Relaxed point defects in InTeCdP (R3m)

Each is one defect in a periodic cell, named by the atoms that it adds and removes. Nearby atoms may have rearranged, and its site needn't be the most stable one. Unless it was free, the lattice is the bulk crystal's, which may come from another functional.

One P vacancy (Cd12In12P11Te12, charge -3), relaxed in r2SCAN+rVV10:
47
Lattice="-8.6441 2.4953 -7.3111 -2.161 -8.7337 -7.3111 -10.8052 1.2477 7.3111" pbc="T T T"
Te -10.811 -6.178 -11.996
Cd -10.778 -3.802 -10.508
P -4.476 -7.378 -8.093
P -10.797 -3.778 -7.975
P -14.958 -3.74 -8.029
P -6.506 -3.701 -8.032
P -8.692 0.039 -7.952
In -17.303 -4.867 -7.837
In -10.789 -1.264 -7.3
In -8.623 -4.968 -7.19
In -12.891 -5.027 -7.135
Te -17.368 -4.929 -4.802
Te -4.301 -4.971 -4.49
Te -15.129 -1.349 -4.506
Te -6.517 -1.259 -4.475
Te -12.979 2.484 -4.49
Te -10.788 -1.232 -4.438
Te -19.498 -1.149 -4.398
Te -8.84 -5.157 -4.342
Te -12.765 -5.115 -4.247
Cd -6.47 -6.193 -3.261
Cd -15.24 -6.033 -3.324
Cd -17.376 -2.548 -3.267
Cd -4.286 -2.454 -3.25
Cd -15.168 1.165 -3.278
Cd -6.485 1.346 -3.335
Cd -8.626 -2.614 -3.204
Cd -12.944 -2.523 -3.186
Cd -10.72 1.331 -3.243
Cd -10.792 -6.599 -2.259
P -6.534 1.31 -0.786
P -12.947 -2.504 -0.669
P -8.664 -2.531 -0.679
P -4.301 -2.463 -0.714
P -15.116 1.207 -0.74
P -10.805 1.245 -0.704
In -12.898 -7.247 -0.411
In -6.473 -3.723 -0.061
In -10.802 -4.185 -0.008
In -15.142 -3.661 -0.048
In -17.316 0.046 -0.04
In -12.972 -0.03 -0.009
In -8.625 -0.047 -0.018
In -4.385 0.06 -0.043
Te -8.619 0.076 2.829
Te -12.947 0.098 2.853
Cd -10.752 -1.17 4.147

One P vacancy (Cd12In12P11Te12, charge -1), relaxed in r2SCAN+rVV10:
47
Lattice="-8.6441 2.4953 -7.3111 -2.161 -8.7337 -7.3111 -10.8052 1.2477 7.3111" pbc="T T T"
Te -10.808 -6.243 -12.085
Cd -10.817 -3.881 -10.578
P -4.449 -7.46 -8.072
P -8.689 -0.117 -8.071
P -10.781 -3.809 -8.035
P -14.98 -3.71 -8.024
P -6.474 -3.734 -7.999
In -17.239 -4.824 -7.48
In -10.813 -1.311 -7.325
In -12.887 -5.027 -7.19
In -8.625 -4.98 -7.165
Te -17.357 -4.994 -4.618
Te -19.508 -1.303 -4.606
Te -4.323 -4.993 -4.477
Te -15.198 -1.288 -4.469
Te -10.8 -1.243 -4.473
Te -6.481 -1.245 -4.48
Te -12.959 2.497 -4.475
Te -12.817 -5.07 -4.317
Te -8.884 -5.128 -4.281
Cd -6.52 -6.186 -3.254
Cd -15.17 -6.134 -3.291
Cd -8.612 -2.552 -3.258
Cd -12.986 -2.491 -3.266
Cd -15.142 1.236 -3.275
Cd -10.706 1.305 -3.278
Cd -6.59 1.31 -3.282
Cd -17.397 -2.548 -3.225
Cd -4.29 -2.478 -3.246
Cd -10.969 -6.332 -2.2
P -12.928 -2.53 -0.734
P -4.291 -2.475 -0.716
P -8.538 -2.388 -0.718
P -10.8 1.247 -0.73
P -15.142 1.302 -0.742
P -6.528 1.306 -0.738
In -10.635 -3.781 -0.162
In -15.119 -3.751 -0.018
In -6.427 -3.713 -0.003
In -17.295 0.019 -0.021
In -12.958 0.008 -0.003
In -4.383 0.031 -0.014
In -8.629 0.08 0.108
Te -12.93 0.027 2.833
Te -8.642 0.173 2.977
Cd -10.74 -1.329 4.02
In -10.796 1.258 6.823

One P vacancy (Cd12In12P11Te12, charge -2, atomic moments summing to 0.5 μB), relaxed in r2SCAN+rVV10:
47
Lattice="-8.6441 2.4953 -7.3111 -2.161 -8.7337 -7.3111 -10.8052 1.2477 7.3111" pbc="T T T"
Te -10.816 -6.241 -12.033
Cd -10.778 -3.836 -10.584
P -4.456 -7.458 -8.073
P -8.694 -0.114 -8.072
P -10.784 -3.809 -8.033
P -14.976 -3.739 -8.013
P -6.497 -3.745 -8.041
In -17.278 -4.898 -7.63
In -10.816 -1.311 -7.328
In -12.891 -5.016 -7.152
In -8.624 -4.976 -7.162
Te -17.336 -5.003 -4.692
Te -19.494 -1.279 -4.654
Te -4.321 -4.994 -4.49
Te -15.198 -1.291 -4.494
Te -10.801 -1.238 -4.469
Te -6.483 -1.247 -4.491
Te -12.958 2.486 -4.472
Te -12.776 -5.085 -4.274
Te -8.861 -5.12 -4.294
Cd -15.172 -6.113 -3.298
Cd -17.405 -2.57 -3.276
Cd -12.996 -2.497 -3.269
Cd -15.161 1.226 -3.283
Cd -6.536 1.324 -3.293
Cd -6.505 -6.193 -3.242
Cd -8.607 -2.548 -3.244
Cd -4.293 -2.482 -3.248
Cd -10.713 1.302 -3.23
Cd -10.83 -6.257 -1.947
P -12.999 -2.467 -0.738
P -4.31 -2.481 -0.715
P -8.563 -2.384 -0.706
P -15.128 1.213 -0.749
P -10.804 1.25 -0.687
P -6.532 1.31 -0.743
In -10.731 -3.785 -0.279
In -15.142 -3.741 -0.039
In -6.461 -3.734 -0.026
In -17.304 -0.002 -0.041
In -12.971 0.006 0.019
In -4.391 0.036 -0.019
In -8.622 0.063 0.131
Te -12.926 0.027 2.856
Te -8.629 0.219 2.996
Cd -10.707 -1.33 4.014
In -10.777 1.276 6.876

One Te vacancy (Cd12In12P12Te11, charge +2), relaxed in r2SCAN+rVV10:
47
Lattice="-8.6441 2.4953 -7.3111 -2.161 -8.7337 -7.3111 -10.8052 1.2477 7.3111" pbc="T T T"
Cd -10.845 -3.419 -10.37
P -4.354 -7.478 -8.072
P -8.65 -0.038 -8.084
P -15.144 -3.742 -7.994
P -6.456 -3.729 -8.008
P -10.804 -3.745 -7.921
In -17.287 -5.026 -7.353
In -12.992 -4.961 -7.261
In -8.595 -4.964 -7.294
In -15.139 -1.252 -7.293
In -10.84 -1.205 -7.32
Te -4.347 -5.069 -4.522
Te -8.674 -5.012 -4.472
Te -17.419 -4.94 -4.515
Te -19.468 -1.416 -4.518
Te -15.086 -1.238 -4.478
Te -10.683 -1.165 -4.492
Te -6.555 -1.235 -4.522
Te -12.84 2.552 -4.497
Te -12.998 -4.96 -4.44
Cd -10.835 -6.274 -3.278
Cd -15.22 -6.187 -3.309
Cd -4.371 -2.53 -3.308
Cd -12.872 -2.429 -3.274
Cd -15.022 1.275 -3.274
Cd -6.523 -6.206 -3.183
Cd -8.627 -2.554 -3.184
Cd -17.215 -2.463 -3.205
Cd -6.216 1.051 -3.066
Cd -11.051 1.108 -3.028
P -4.355 -2.516 -0.771
P -10.794 -6.239 -0.738
P -12.949 -2.464 -0.749
P -8.653 -2.509 -0.684
P -15.09 1.241 -0.749
P -6.485 1.249 -0.619
P -10.783 1.263 -0.584
In -15.079 -3.722 -0.059
In -17.245 0.028 -0.059
In -10.833 -3.732 -0.044
In -4.306 -0.054 -0.012
In -8.634 -0.033 0.044
In -12.967 -0.003 0.062
Te -8.631 -0.065 2.867
Te -12.974 -0.012 2.872
Cd -10.805 -1.381 3.992
In -10.815 1.238 6.846

One Te vacancy (Cd12In12P12Te11, charge -2), relaxed in r2SCAN+rVV10:
47
Lattice="-8.6441 2.4953 -7.3111 -2.161 -8.7337 -7.3111 -10.8052 1.2477 7.3111" pbc="T T T"
In -10.832 -6.261 -14.036
Cd -10.838 -4.493 -10.709
P -10.815 -3.781 -8.149
P -4.294 -7.488 -7.978
P -6.49 -3.751 -8.015
P -15.116 -3.747 -8.021
P -8.627 0.018 -7.973
In -10.749 -1.291 -7.37
In -17.303 -4.958 -7.305
In -12.934 -5.018 -7.331
In -8.678 -5.014 -7.338
In -4.34 -5.015 -7.322
In -6.506 -1.256 -7.321
Te -8.731 -5.041 -4.467
Te -13.022 -4.936 -4.461
Te -15.132 -1.256 -4.468
Te -10.716 -1.039 -4.466
Te -12.735 2.467 -4.481
Te -17.527 -5.066 -4.435
Te -4.197 -5.086 -4.427
Te -19.624 -1.423 -4.444
Te -6.494 -1.093 -4.427
Cd -10.122 1.643 -3.446
Cd -7.153 1.598 -3.402
Cd -6.488 -6.233 -3.262
Cd -17.315 -2.516 -3.255
Cd -8.632 -2.504 -3.261
Cd -4.276 -2.474 -3.265
Cd -10.923 -6.312 -3.155
Cd -15.229 -6.188 -3.183
Cd -12.858 -2.39 -3.229
Cd -14.97 1.279 -3.233
P -10.778 1.261 -0.88
P -6.522 1.253 -0.842
P -12.954 -2.504 -0.696
P -8.64 -2.488 -0.71
P -4.295 -2.487 -0.719
P -15.12 1.25 -0.699
P -10.853 -6.278 -0.633
In -12.916 0.019 -0.05
In -4.331 0.062 -0.068
In -10.776 -3.789 -0.002
In -6.457 -3.73 -0.029
In -8.651 0.038 -0.016
Te -12.885 0.04 2.828
Te -8.619 -0.086 2.854
Cd -10.808 -1.375 4.129

One Te vacancy (Cd12In12P12Te11, charge -1, atomic moments summing to 0.5 μB), relaxed in r2SCAN+rVV10:
47
Lattice="-8.6441 2.4953 -7.3111 -2.161 -8.7337 -7.3111 -10.8052 1.2477 7.3111" pbc="T T T"
In -10.828 -6.254 -14.398
Cd -10.84 -4.487 -10.689
P -10.811 -3.782 -8.133
P -4.328 -7.478 -8.003
P -15.122 -3.754 -8.009
P -6.487 -3.748 -7.99
P -8.637 -0.013 -8
In -17.287 -4.979 -7.268
In -12.934 -5.014 -7.315
In -8.675 -5.009 -7.312
In -4.326 -4.992 -7.28
In -10.788 -1.29 -7.347
In -6.483 -1.253 -7.278
Te -8.71 -5.032 -4.454
Te -13.016 -4.931 -4.451
Te -15.132 -1.258 -4.458
Te -10.714 -1.038 -4.466
Te -12.733 2.468 -4.481
Te -17.533 -5.061 -4.414
Te -4.192 -5.099 -4.407
Te -19.62 -1.436 -4.419
Te -6.503 -1.087 -4.407
Cd -10.134 1.636 -3.432
Cd -7.148 1.59 -3.385
Cd -4.285 -2.481 -3.279
Cd -10.907 -6.307 -3.192
Cd -15.226 -6.194 -3.224
Cd -6.487 -6.241 -3.246
Cd -17.302 -2.513 -3.229
Cd -8.641 -2.504 -3.246
Cd -12.855 -2.383 -3.233
Cd -14.961 1.276 -3.234
P -10.768 1.267 -0.866
P -6.524 1.26 -0.829
P -10.823 -6.258 -0.656
P -12.952 -2.499 -0.699
P -8.649 -2.491 -0.697
P -4.312 -2.492 -0.732
P -15.115 1.251 -0.7
In -12.911 0.024 -0.057
In -10.789 -3.761 0.039
In -6.471 -3.738 -0.011
In -8.649 0.035 -0.003
In -4.354 0.036 -0.046
Te -12.897 0.03 2.817
Te -8.61 -0.087 2.862
Cd -10.807 -1.373 4.09

One Cd vacancy (Cd11In12P12Te12, charge -2), loosely relaxed in r2SCAN+rVV10:
47
Lattice="-8.6441 2.4953 -7.3111 -2.161 -8.7337 -7.3111 -10.8052 1.2477 7.3111" pbc="T T T"
Te -10.776 -6.219 -11.822
Cd -10.794 -3.737 -10.505
P -4.311 -7.482 -8.056
P -8.636 0.012 -8.056
P -15.144 -3.751 -8.036
P -10.807 -3.754 -7.98
P -6.499 -3.75 -7.996
In -17.385 -4.931 -7.383
In -10.786 -1.244 -7.309
In -13.001 -4.96 -7.171
In -8.636 -4.987 -7.133
Te -17.288 -5.011 -4.509
Te -4.361 -5.018 -4.461
Te -15.147 -1.257 -4.461
Te -6.523 -1.265 -4.462
Te -19.468 -1.231 -4.508
Te -10.8 -1.224 -4.464
Te -12.945 2.487 -4.464
Te -8.948 -5.164 -4.353
Te -12.733 -5.099 -4.389
Cd -15.021 -6.152 -3.294
Cd -6.619 -6.177 -3.271
Cd -12.966 -2.587 -3.276
Cd -8.655 -2.641 -3.274
Cd -15.211 1.296 -3.278
Cd -17.331 -2.517 -3.226
Cd -4.314 -2.492 -3.243
Cd -10.759 1.277 -3.195
Cd -6.474 1.256 -3.196
P -10.805 -6.238 -1.049
P -12.959 -2.495 -0.728
P -8.66 -2.506 -0.726
P -4.327 -2.498 -0.709
P -6.495 1.25 -0.672
P -15.124 1.255 -0.73
P -10.78 1.265 -0.67
In -12.867 -7.426 -0.081
In -10.802 -3.854 -0.073
In -6.507 -3.756 -0.001
In -15.113 -3.738 -0.004
In -17.28 0.014 -0.005
In -12.95 0.011 -0.006
In -4.311 0.015 0.002
In -8.639 -0.044 0.134
Te -12.96 0.003 2.842
Te -8.619 0.263 2.914
Cd -10.671 -1.192 4.015

One Cd vacancy (Cd11In12P12Te12, charge -1, atomic moments summing to 0.6 μB), loosely relaxed in r2SCAN+rVV10:
47
Lattice="-8.6441 2.4953 -7.3111 -2.161 -8.7337 -7.3111 -10.8052 1.2477 7.3111" pbc="T T T"
Te -10.765 -6.214 -11.821
Cd -10.79 -3.728 -10.508
P -4.308 -7.481 -8.05
P -8.635 0.016 -8.053
P -6.5 -3.751 -7.983
P -15.143 -3.749 -8.024
P -10.798 -3.747 -7.986
In -17.386 -4.929 -7.382
In -10.785 -1.238 -7.325
In -12.981 -4.97 -7.224
In -8.636 -4.985 -7.14
Te -17.267 -5.005 -4.506
Te -4.372 -5.025 -4.458
Te -6.53 -1.265 -4.461
Te -19.458 -1.228 -4.504
Te -10.797 -1.228 -4.467
Te -12.959 2.496 -4.467
Te -8.998 -5.179 -4.353
Te -12.727 -5.113 -4.406
Te -15.146 -1.265 -4.45
Cd -15.022 -6.185 -3.282
Cd -6.624 -6.166 -3.258
Cd -12.937 -2.566 -3.251
Cd -8.642 -2.647 -3.263
Cd -15.19 1.298 -3.259
Cd -17.335 -2.522 -3.204
Cd -4.325 -2.5 -3.238
Cd -10.745 1.287 -3.204
Cd -6.458 1.255 -3.197
P -10.806 -6.235 -1.045
P -12.959 -2.502 -0.714
P -8.659 -2.505 -0.716
P -4.327 -2.497 -0.708
P -15.135 1.26 -0.72
P -10.789 1.257 -0.684
P -6.489 1.256 -0.675
In -12.867 -7.425 -0.081
In -10.8 -3.855 -0.068
In -6.5 -3.75 -0.004
In -15.119 -3.741 -0.002
In -17.287 0.011 -0.004
In -12.959 0.009 -0.014
In -4.309 0.014 -0.014
In -8.636 -0.031 0.097
Te -12.973 -0.007 2.837
Te -8.64 0.276 2.902
Cd -10.693 -1.191 4.023

One In vacancy (Cd12In11P12Te12, charge -3), relaxed in r2SCAN+rVV10:
47
Lattice="-8.6441 2.4953 -7.3111 -2.161 -8.7337 -7.3111 -10.8052 1.2477 7.3111" pbc="T T T"
Te -10.819 -6.247 -12.172
Cd -10.801 -3.977 -10.615
P -10.818 -3.779 -8.07
P -15.098 -3.731 -8.025
P -6.49 -3.741 -8.044
P -4.235 -7.519 -7.881
P -8.633 0.103 -7.882
In -10.697 -1.261 -7.367
In -4.366 -5.057 -7.35
In -12.953 -5.003 -7.293
In -8.648 -4.99 -7.335
In -17.327 -4.912 -7.348
In -6.569 -1.243 -7.348
Te -17.287 -5.042 -4.472
Te -12.979 -5.024 -4.451
Te -8.672 -5.01 -4.478
Te -4.286 -4.964 -4.463
Te -15.14 -1.253 -4.476
Te -19.498 -1.226 -4.473
Te -10.819 -1.245 -4.472
Te -6.441 -1.231 -4.461
Te -12.962 2.48 -4.475
Cd -6.446 -6.229 -3.253
Cd -17.339 -2.523 -3.27
Cd -8.616 -2.476 -3.253
Cd -10.609 1.353 -3.301
Cd -6.678 1.369 -3.307
Cd -12.953 -2.505 -3.212
Cd -4.261 -2.463 -3.21
Cd -15.126 1.27 -3.218
Cd -15.16 -6.213 -3.06
Cd -10.797 -6.235 -3.079
P -10.812 1.244 -0.757
P -6.524 1.258 -0.762
P -12.971 -2.512 -0.688
P -8.622 -2.475 -0.714
P -4.273 -2.464 -0.683
P -15.147 1.253 -0.692
P -10.893 -6.291 -0.585
In -4.285 0.106 -0.057
In -10.757 -3.819 -0.036
In -6.434 -3.712 -0.025
In -12.983 -0.007 -0.004
In -8.65 0.02 0.016
Te -12.902 0.04 2.852
Te -8.681 0.004 2.859
Cd -10.798 -1.289 4.25

One In vacancy (Cd12In11P12Te12, charge -2, atomic moments summing to 0.6 μB), relaxed in r2SCAN+rVV10:
47
Lattice="-8.6441 2.4953 -7.3111 -2.161 -8.7337 -7.3111 -10.8052 1.2477 7.3111" pbc="T T T"
Te -10.843 -6.253 -12.234
Cd -10.789 -3.996 -10.61
P -10.817 -3.784 -8.071
P -15.098 -3.732 -8.02
P -6.487 -3.743 -8.034
P -4.285 -7.488 -7.894
P -8.631 0.067 -7.893
In -17.327 -4.906 -7.352
In -10.715 -1.268 -7.359
In -12.955 -5.005 -7.297
In -8.648 -4.988 -7.322
In -4.334 -5.016 -7.325
In -6.529 -1.238 -7.335
Te -17.296 -5.043 -4.46
Te -12.973 -5.023 -4.456
Te -8.674 -5.012 -4.474
Te -15.14 -1.253 -4.475
Te -19.502 -1.235 -4.465
Te -10.816 -1.247 -4.471
Te -6.454 -1.219 -4.456
Te -12.964 2.483 -4.468
Te -4.283 -4.971 -4.45
Cd -17.323 -2.516 -3.258
Cd -10.613 1.348 -3.311
Cd -6.685 1.388 -3.301
Cd -6.458 -6.23 -3.242
Cd -12.955 -2.505 -3.216
Cd -8.624 -2.485 -3.245
Cd -4.251 -2.451 -3.206
Cd -15.133 1.266 -3.22
Cd -15.135 -6.221 -3.077
Cd -10.796 -6.237 -3.071
P -10.8 1.248 -0.768
P -6.526 1.265 -0.761
P -12.953 -2.505 -0.692
P -8.623 -2.474 -0.711
P -4.283 -2.474 -0.683
P -15.137 1.264 -0.695
P -10.901 -6.295 -0.579
In -10.748 -3.822 -0.039
In -6.446 -3.719 -0.02
In -12.968 0.003 -0.028
In -8.649 0.016 0.017
In -4.307 0.08 -0.039
Te -12.904 0.034 2.834
Te -8.683 0.007 2.857
Cd -10.792 -1.284 4.239

One interstitial P atom (Cd12In12P13Te12, charge +1), loosely relaxed in r2SCAN+rVV10:
49
Lattice="-8.6441 2.4953 -7.3111 -2.161 -8.7337 -7.3111 -10.8052 1.2477 7.3111" pbc="T T T"
Te -10.918 -6.179 -11.746
Cd -10.753 -3.683 -10.51
P -14.68 -3.744 -8.231
P -4.509 -7.394 -8.106
P -10.67 -3.701 -7.999
P -6.537 -3.665 -7.987
P -8.735 0.08 -8.023
In -16.601 -5.273 -7.763
In -12.706 -5.048 -7.306
In -10.854 -1.217 -7.31
In -6.569 -1.148 -7.302
In -8.601 -4.984 -7.222
P -18.015 -3.535 -6.678
Te -17.58 -5.061 -4.672
Te -4.228 -4.953 -4.569
Te -15.266 -1.472 -4.561
Te -12.882 -4.996 -4.462
Te -6.556 -1.281 -4.485
Te -19.454 -1.158 -4.466
Te -10.808 -1.228 -4.495
Te -13.028 2.392 -4.547
Te -8.648 -5.072 -4.375
Cd -6.326 -6.308 -3.431
Cd -15.172 1.038 -3.408
Cd -15.078 -6.169 -3.303
Cd -12.981 -2.445 -3.322
Cd -17.429 -2.622 -3.179
Cd -8.707 -2.539 -3.226
Cd -4.383 -2.518 -3.239
Cd -10.863 1.239 -3.199
Cd -6.689 1.171 -3.185
Cd -10.787 -6.328 -3.092
P -15.113 1.109 -0.873
P -13.093 -2.385 -0.812
P -8.698 -2.525 -0.714
P -4.393 -2.517 -0.731
P -10.795 1.221 -0.689
P -6.554 1.265 -0.681
P -11.206 -6.029 -0.589
In -6.539 -3.824 -0.054
In -15.188 -3.656 -0.053
In -4.42 -0.018 -0.065
In -10.991 -3.517 0.012
In -12.967 0.012 -0.019
In -8.662 -0.046 0.017
In -0.296 0.034 0.068
Te -13.089 0.074 2.814
Te -8.683 -0.03 2.865
Cd -10.918 -1.149 4.085

One interstitial P atom (Cd12In12P13Te12, charge +3), relaxed in r2SCAN+rVV10:
49
Lattice="-8.6441 2.4953 -7.3111 -2.161 -8.7337 -7.3111 -10.8052 1.2477 7.3111" pbc="T T T"
Te -10.846 -6.272 -11.809
Cd -10.716 -3.851 -10.517
P -4.303 -7.534 -8.087
P -8.68 0.048 -8.088
P -15.134 -3.723 -7.952
P -10.894 -3.721 -8.04
P -6.505 -3.749 -7.799
In -8.836 -5.099 -7.461
In -17.275 -4.974 -7.288
In -13.003 -5.029 -7.316
In -10.792 -1.223 -7.333
In -15.12 -1.243 -7.229
P -6.517 -3.766 -5.501
Te -8.633 -4.985 -4.556
Te -4.359 -5.015 -4.542
Te -12.875 -4.941 -4.497
Te -6.53 -1.263 -4.528
Te -10.795 -1.23 -4.514
Te -12.939 2.496 -4.51
Te -17.247 -5.066 -4.445
Te -15.172 -1.28 -4.382
Te -19.504 -1.195 -4.427
Cd -14.997 -6.253 -3.288
Cd -17.367 -2.549 -3.271
Cd -12.927 -2.454 -3.246
Cd -4.27 -2.459 -3.159
Cd -15.066 1.249 -3.249
Cd -10.831 1.227 -3.209
Cd -6.504 1.376 -3.217
Cd -6.489 -6.357 -3.126
Cd -10.953 -6.329 -3.102
Cd -8.754 -2.445 -3.12
P -12.898 -2.47 -0.735
P -4.337 -2.503 -0.658
P -10.827 1.236 -0.71
P -6.504 1.166 -0.739
P -15.079 1.293 -0.739
P -10.787 -6.225 -0.632
P -8.631 -2.509 -0.632
In -14.954 -3.831 -0.146
In -17.287 0.199 -0.133
In -12.954 -7.473 -0.017
In -10.783 -3.737 0.037
In -12.972 0.003 0.011
In -8.693 -0.005 -0.007
In -4.297 0.002 -0.018
Te -12.978 -0.016 2.818
Te -8.55 0.047 2.812
Cd -10.741 -1.143 4.022

One interstitial P atom (Cd12In12P13Te12, charge -1), loosely relaxed in r2SCAN+rVV10:
49
Lattice="-8.6441 2.4953 -7.3111 -2.161 -8.7337 -7.3111 -10.8052 1.2477 7.3111" pbc="T T T"
Te -10.963 -6.342 -11.559
Cd -10.682 -3.771 -10.545
P -4.542 -7.402 -8.083
P -14.858 -3.735 -8.091
P -6.479 -3.63 -8.119
P -10.734 -3.724 -8.019
P -8.691 0.157 -7.921
In -16.872 -5.177 -7.568
In -8.567 -4.968 -7.432
In -12.802 -5.028 -7.259
In -10.782 -1.218 -7.333
In -2.509 -8.591 -7.104
P -19.765 -3.648 -6.999
Te -17.297 -4.893 -4.708
Te -4.192 -5.008 -4.552
Te -8.4 -4.917 -4.615
Te -15.05 -1.322 -4.546
Te -10.822 -1.264 -4.486
Te -6.41 -1.24 -4.515
Te -13.003 2.464 -4.518
Te -12.873 -5.103 -4.416
Te -19.444 -1.028 -4.375
Cd -10.494 -6.268 -3.527
Cd -6.389 1.293 -3.352
Cd -6.313 -6.274 -3.296
Cd -15.244 -6.137 -3.306
Cd -8.606 -2.453 -3.31
Cd -4.272 -2.544 -3.255
Cd -17.293 -2.432 -3.335
Cd -12.92 -2.579 -3.241
Cd -15.122 1.156 -3.247
Cd -10.966 1.166 -3.1
P -10.442 -7.366 -1.313
P -8.638 -2.583 -0.803
P -6.53 1.264 -0.821
P -12.977 -2.541 -0.732
P -4.325 -2.492 -0.739
P -14.985 1.043 -0.735
P -10.823 1.194 -0.614
In -6.451 -3.76 -0.052
In -15.191 -3.674 -0.06
In -8.631 -0.077 -0.143
In -4.44 0.003 -0.058
In -10.838 -3.677 0.045
In -17.292 0.139 -0.04
In -12.913 -0.142 0.052
Te -8.567 -0.108 2.645
Te -12.952 0.042 2.88
Cd -10.718 -1.013 4.196

One interstitial P atom (Cd12In12P13Te12, charge -3), loosely relaxed in r2SCAN+rVV10:
49
Lattice="-8.6441 2.4953 -7.3111 -2.161 -8.7337 -7.3111 -10.8052 1.2477 7.3111" pbc="T T T"
Te -10.79 -6.23 -11.759
Cd -10.77 -3.763 -10.44
P -6.682 -3.857 -8.091
P -4.291 -7.366 -7.92
P -10.876 -3.756 -7.937
P -15.133 -3.646 -7.927
P -8.524 -0.03 -7.904
In -13.034 -5.024 -7.367
In -17.3 -4.888 -7.403
In -10.746 -1.226 -7.357
In -8.734 -5.036 -7.332
In -14.977 -1.163 -7.271
In -8.665 2.488 -7.305
Te -17.301 -5.084 -4.529
Te -12.979 -5.043 -4.539
Te -19.53 -1.221 -4.523
Te -10.797 -1.241 -4.532
Te -12.942 2.489 -4.54
Te -8.658 -5.007 -4.441
Te -15.203 -1.29 -4.429
Te -4.37 -5.146 -4.278
Te -6.641 -1.2 -4.276
Cd -12.938 -2.541 -3.352
Cd -15.149 1.302 -3.363
Cd -17.444 -2.593 -3.268
Cd -4.323 -2.491 -3.349
Cd -10.821 -6.253 -3.221
Cd -10.803 1.239 -3.244
Cd -6.561 -6.314 -3.115
Cd -15.113 -6.163 -3.114
Cd -8.732 -2.54 -3.118
Cd -6.478 1.295 -3.122
P -12.721 -2.594 -0.887
P -15.087 1.514 -0.899
P -4.227 -2.44 -0.762
P -10.847 -6.259 -0.704
P -10.883 1.204 -0.732
P -8.555 -2.547 -0.62
P -6.534 1.201 -0.619
In -10.719 -3.797 -0.087
In -13.092 -0.072 -0.095
In -8.71 -0.04 -0.06
In -4.276 0.045 -0.054
In -15.075 -3.543 0.033
In -17.087 -0.047 0.029
P -15.053 -1.201 0.943
Te -8.7 0.009 2.771
Te -12.817 0.075 3.027
Cd -10.727 -1.286 4.21

One interstitial P atom (Cd12In12P13Te12, charge +2, atomic moments summing to 0.6 μB), relaxed in r2SCAN+rVV10:
49
Lattice="-8.6441 2.4953 -7.3111 -2.161 -8.7337 -7.3111 -10.8052 1.2477 7.3111" pbc="T T T"
Te -10.834 -6.264 -11.808
Cd -10.74 -3.842 -10.502
P -4.305 -7.525 -8.076
P -8.675 0.042 -8.076
P -10.906 -3.72 -8.023
P -15.143 -3.724 -7.939
P -6.517 -3.755 -7.809
In -8.824 -5.094 -7.501
In -10.798 -1.227 -7.357
In -17.281 -4.974 -7.29
In -13.008 -5.024 -7.332
In -15.115 -1.24 -7.242
P -6.496 -3.747 -5.51
Te -8.602 -4.966 -4.567
Te -4.34 -5.051 -4.528
Te -12.88 -4.949 -4.497
Te -10.792 -1.229 -4.521
Te -6.545 -1.232 -4.518
Te -12.939 2.496 -4.516
Te -17.261 -5.053 -4.436
Te -15.162 -1.275 -4.387
Te -19.497 -1.21 -4.42
Cd -15.011 -6.25 -3.28
Cd -17.349 -2.538 -3.253
Cd -12.92 -2.456 -3.241
Cd -4.286 -2.474 -3.179
Cd -10.824 1.232 -3.215
Cd -15.066 1.255 -3.24
Cd -6.512 1.361 -3.195
Cd -6.487 -6.356 -3.118
Cd -10.932 -6.318 -3.111
Cd -8.749 -2.441 -3.112
P -12.898 -2.472 -0.726
P -4.334 -2.501 -0.669
P -10.827 1.237 -0.711
P -6.509 1.151 -0.716
P -15.075 1.295 -0.726
P -10.791 -6.227 -0.633
P -8.637 -2.516 -0.62
In -14.97 -3.814 -0.142
In -17.279 0.18 -0.136
In -12.957 -7.476 -0.028
In -10.787 -3.741 0.034
In -12.968 0.002 -0.001
In -8.693 -0.013 -0.023
In -4.299 -0.002 -0.041
Te -12.979 -0.017 2.817
Te -8.559 0.045 2.813
Cd -10.746 -1.156 4.031

One interstitial Te atom (Cd12In12P12Te13, charge -2), loosely relaxed in r2SCAN+rVV10:
49
Lattice="-8.6441 2.4953 -7.3111 -2.161 -8.7337 -7.3111 -10.8052 1.2477 7.3111" pbc="T T T"
Te -10.777 -6.139 -11.715
Cd -10.439 -3.73 -10.278
P -7.312 -3.272 -8.386
P -4.343 -7.547 -8.094
P -8.737 0.168 -8.003
P -8.679 -7.376 -7.9
P -15.264 -3.701 -7.914
P -10.974 -3.695 -7.82
In -2.24 -8.635 -7.259
In -17.379 -5.017 -7.302
In -13.117 -4.944 -7.264
In -10.84 -1.163 -7.334
In -6.626 -1.079 -7.28
In -8.818 -4.915 -7.1
Te -5.767 -4.178 -6.456
Te -14.925 -1.173 -4.551
Te -17.282 -5.173 -4.5
Te -10.569 -1.114 -4.529
Te -13.084 -5.009 -4.422
Te -19.134 -1.368 -4.435
Te -6.407 -1.151 -4.389
Te -12.983 2.557 -4.42
Te -4.056 -5.141 -4.158
Te -8.705 -5.045 -4.243
Cd -12.668 -2.423 -3.372
Cd -15.145 -6.587 -3.284
Cd -16.798 -2.743 -3.196
Cd -4.273 -2.564 -3.19
Cd -8.52 -2.484 -3.182
Cd -15.163 1.265 -3.242
Cd -10.782 1.346 -3.196
Cd -10.937 -6.192 -3.098
Cd -6.367 -6.189 -3.102
Cd -6.527 1.307 -3.104
In -15.016 -3.739 -1.234
P -12.769 -2.458 -0.858
P -8.612 -2.415 -0.667
P -4.331 -2.388 -0.684
P -15.185 1.222 -0.727
P -10.848 1.303 -0.68
P -10.868 -6.197 -0.596
In -12.993 -0.032 -0.106
In -6.461 -3.664 -0.031
In -8.672 0.071 0.035
In -10.749 -3.686 0.067
In -4.335 0.101 0.052
Te -12.893 -0.258 2.707
Te -8.67 0.07 2.876
Cd -10.713 -1.37 4.117
